Relaxed structures: Fm-3m RbI(110) on Pnma Rb2ZnCl4(010)

3 cells of RbI(110) on 1 of Rb2ZnCl4(010), with [1-1-2] along [100]; the film is strained by +2.9% and −0.6% in the plane and −0.5% along its normal. The learned potential PET-MAD placed the film on the substrate, for up to three pairs of terminations. DFT then relaxed up to 6 Å on each side of the interface, with the rest of the substrate held and the rest of the film rigid, and the same atoms of each slab alone.

The interface (48 Cl, 21 I, 45 Rb and 12 Zn atoms), relaxed in r2SCAN+rVV10:
126
Lattice="9.216 0 0 0 12.5919 0 0 0 51.2" pbc="T T F"
Cl 1.658 8.369 6.508
Cl 6.265 10.529 6.503
Zn 2.461 7.184 8.195
Rb 7.949 8.185 8.227
Rb 3.346 10.721 8.235
Zn 7.07 11.715 8.194
Cl 6.362 1.272 8.293
Cl 1.754 5.032 8.281
Cl 4.71 7.323 8.526
Cl 0.101 11.573 8.522
Rb 0.154 2.24 8.63
Rb 4.761 4.064 8.63
Cl 3.044 1.597 9.862
Cl 7.655 4.702 9.861
Cl 1.565 8.199 10.066
Cl 6.178 10.692 10.062
Zn 2.096 0.908 11.804
Rb 5.742 0.899 11.833
Cl 9.078 1.212 11.83
Cl 4.472 5.077 11.831
Rb 1.135 5.402 11.831
Zn 6.706 5.389 11.803
Rb 4.417 8.473 11.804
Rb 9.023 10.417 11.805
Cl 7.483 7.511 11.972
Cl 2.876 11.378 11.965
Cl 1.649 8.253 13.529
Cl 6.257 10.635 13.529
Cl 2.959 1.957 13.605
Cl 7.567 4.339 13.605
Cl 6.287 1.135 15.343
Rb 0.156 2.219 15.343
Rb 4.764 4.077 15.343
Cl 1.679 5.161 15.343
Zn 2.543 7.263 15.343
Rb 8.057 7.328 15.343
Cl 4.784 7.391 15.343
Cl 0.176 11.496 15.343
Rb 3.449 11.56 15.343
Zn 7.151 11.625 15.343
Cl 2.959 1.957 17.08
Cl 7.567 4.339 17.08
Cl 1.649 8.253 17.156
Cl 6.257 10.635 17.156
Zn 2.065 0.967 18.894
Rb 5.767 1.032 18.894
Cl 9.04 1.095 18.894
Cl 4.432 5.2 18.894
Rb 1.159 5.264 18.894
Zn 6.673 5.329 18.894
Cl 7.537 7.431 18.894
Rb 4.452 8.515 18.894
Rb 9.06 10.373 18.894
Cl 2.929 11.457 18.894
Cl 1.649 8.253 20.631
Cl 6.257 10.635 20.631
Cl 2.959 1.957 20.707
Cl 7.567 4.339 20.707
Cl 6.359 1.234 22.267
Rb 0.204 2.178 22.302
Rb 3.323 11.43 22.347
Rb 4.78 4.144 22.41
Cl 1.706 5.116 22.362
Rb 7.99 7.363 22.397
Zn 2.428 7.262 22.523
Cl 0.021 11.312 22.545
Zn 7.013 11.677 22.492
Cl 4.665 7.539 22.571
Cl 3.199 1.733 24.075
Cl 7.637 4.447 24.133
Cl 1.405 8.062 24.375
Cl 5.928 10.982 24.367
Cl 9.154 1.232 25.388
Zn 2.114 0.835 25.832
Cl 4.486 5.066 25.757
Rb 5.997 1.682 25.89
Zn 6.702 5.455 25.928
Cl 7.311 7.635 25.927
Rb 8.668 10.582 25.897
Rb 1.236 4.426 25.958
Rb 4.181 8.404 26.014
Cl 2.546 11.228 26.06
Cl 2.9 1.898 27.649
Cl 7.537 4.468 27.76
I 7.955 0.768 29.06
I 2.027 5.778 29.197
Rb 8.013 7.413 29.308
I 5.097 9.598 29.264
Rb 2.132 11.787 29.383
Rb 4.937 3.539 29.45
Rb 0.349 3.297 31.526
I 0.406 9.64 31.773
Rb 6.541 11.712 31.846
I 3.481 1.305 31.904
I 6.566 5.468 31.934
Rb 3.488 7.601 31.871
I 8.083 1.269 34.401
Rb 5.011 3.368 34.401
I 1.939 5.467 34.401
Rb 8.083 7.565 34.401
I 5.011 9.664 34.401
Rb 1.939 11.762 34.401
I 3.475 1.269 36.975
Rb 0.403 3.368 36.975
I 6.547 5.467 36.975
Rb 3.475 7.565 36.975
I 0.403 9.664 36.975
Rb 6.547 11.762 36.975
I 8.083 1.269 39.549
Rb 5.011 3.368 39.549
I 1.939 5.467 39.549
Rb 8.083 7.565 39.549
I 5.011 9.664 39.549
Rb 1.939 11.762 39.549
I 3.479 1.267 42.171
Rb 0.414 3.366 42.162
I 6.551 5.465 42.171
Rb 3.486 7.564 42.162
I 0.407 9.662 42.171
Rb 6.558 11.761 42.162
Rb 5.022 3.361 44.584
Rb 8.094 7.558 44.584
Rb 1.95 11.756 44.584
I 8.096 1.27 44.662
I 1.952 5.467 44.662
I 5.024 9.664 44.662

The strained slab of Fm-3m RbI(110) alone (21 I and 21 Rb atoms), relaxed in r2SCAN+rVV10:
42
Lattice="9.216 0 0 0 12.5919 0 0 0 28.8" pbc="T T F"
I 8.066 1.255 6.707
I 1.926 5.454 6.712
I 4.999 9.652 6.715
Rb 4.998 3.355 6.791
Rb 8.072 7.551 6.794
Rb 1.936 11.745 6.792
I 3.456 1.257 9.219
Rb 0.388 3.35 9.209
I 6.529 5.458 9.221
Rb 3.458 7.549 9.215
I 0.386 9.655 9.22
Rb 6.533 11.75 9.209
I 8.054 1.261 11.831
Rb 4.982 3.36 11.831
I 1.91 5.458 11.831
Rb 8.054 7.557 11.831
I 4.982 9.655 11.831
Rb 1.91 11.754 11.831
I 3.446 1.261 14.405
Rb 0.374 3.36 14.405
I 6.518 5.458 14.405
Rb 3.446 7.557 14.405
I 0.374 9.655 14.405
Rb 6.518 11.754 14.405
I 8.054 1.261 16.98
Rb 4.982 3.36 16.98
I 1.91 5.458 16.98
Rb 8.054 7.557 16.98
I 4.982 9.655 16.98
Rb 1.91 11.754 16.98
I 3.45 1.259 19.602
Rb 0.385 3.358 19.593
I 6.522 5.456 19.602
Rb 3.457 7.555 19.593
I 0.378 9.653 19.602
Rb 6.529 11.753 19.593
Rb 4.993 3.353 22.014
Rb 8.065 7.55 22.014
Rb 1.921 11.747 22.014
I 8.068 1.261 22.093
I 1.923 5.458 22.093
I 4.995 9.656 22.093
